Relaxed point defects in Gd2Ru2O7 (Fd-3m)

Each is one defect in a periodic cell, named by the atoms that it adds and removes. Nearby atoms may have rearranged, and its site needn't be the most stable one. Unless it was free, the lattice is the bulk crystal's, which may come from another functional.

One O vacancy (Gd16O55Ru16), relaxed in r2SCAN:
87
Lattice="-10.2352 0 0 5.1176 -5.1176 -10.2284 0 -20.4704 -20.4567" pbc="T T T"
O -3.83 -24.319 -29.411
Gd -5.125 -23.051 -28.134
O -3.411 -21.763 -26.838
Gd -5.157 -20.486 -25.542
O -1.279 -21.75 -24.724
O -3.812 -22.195 -24.287
O 1.253 -21.305 -24.287
O -3.86 -19.208 -24.306
O -6.397 -21.75 -23.835
Ru 2.532 -20.453 -23.014
Gd -2.543 -20.441 -23.018
Gd -5.111 -17.916 -23.014
O 1.318 -19.231 -22.156
O -6.37 -19.584 -21.74
O -1.278 -18.786 -21.734
O -3.826 -19.176 -21.309
Ru -5.104 -20.467 -20.468
Gd -7.652 -17.941 -20.469
Ru -2.559 -17.906 -20.452
Ru 0 -15.358 -20.452
O -1.279 -16.632 -19.599
O -5.981 -19.185 -19.179
O -1.667 -19.189 -19.18
O -3.84 -17.036 -19.187
O 1.281 -16.228 -19.187
O 3.422 -14.079 -19.179
O -6.397 -16.632 -18.769
Ru -5.107 -17.878 -17.915
Ru -7.687 -15.386 -17.915
Gd -2.552 -15.331 -17.905
O 1.244 -14.107 -17.063
O -6.409 -14.494 -16.652
O -4.266 -16.62 -16.609
O -1.279 -16.632 -16.634
O -1.295 -13.655 -16.61
O 3.838 -11.515 -16.57
O -3.861 -14.058 -16.196
Gd 2.466 -12.884 -15.487
Ru -5.119 -15.342 -15.348
Ru -2.587 -12.769 -15.333
Ru 0.028 -10.26 -15.333
O -1.279 -11.515 -14.478
O -1.712 -14.06 -14.071
O -6.061 -13.953 -14.105
O -3.938 -11.872 -14.113
O 1.38 -11.157 -14.113
O 3.502 -9.076 -14.105
O -0.847 -8.969 -14.071
Ru -5.167 -12.74 -12.8
Ru -7.627 -10.29 -12.8
Gd -2.565 -10.231 -12.785
Gd -5.134 -7.706 -12.789
Ru 0.027 -7.694 -12.785
O 1.241 -8.916 -11.928
O -8.514 -11.514 -11.519
O -4.28 -11.515 -11.519
O -1.279 -11.515 -11.514
O -6.399 -9.361 -11.506
O -1.306 -8.563 -11.511
O -3.434 -6.437 -11.527
O -3.851 -8.971 -11.081
Gd -0.024 -10.206 -10.241
Ru -2.572 -7.68 -10.24
Gd 2.543 -7.665 -10.248
O -1.279 -6.397 -9.386
O -6.009 -8.958 -8.952
O -8.964 -8.945 -8.954
O -3.838 -6.832 -8.951
O 1.28 -5.962 -8.951
O -6.397 -6.397 -8.547
Ru -5.138 -7.673 -7.688
Gd -0.019 -7.682 -7.679
Ru -7.656 -5.121 -7.688
Gd -2.539 -5.112 -7.679
O 1.315 -3.805 -6.835
O -8.517 -6.398 -6.432
O -4.277 -6.396 -6.432
O -6.381 -4.257 -6.381
O -1.267 -3.418 -6.424
O -3.816 -3.854 -5.968
Gd 0.093 -5.027 -5.259
Ru -2.558 -2.57 -5.12
Gd -7.637 -2.543 -5.085
O -8.934 -3.821 -3.849
O -1.279 -1.279 -1.293
O -4.243 -1.239 -1.298
Gd -10.22 -0.012 -0.02
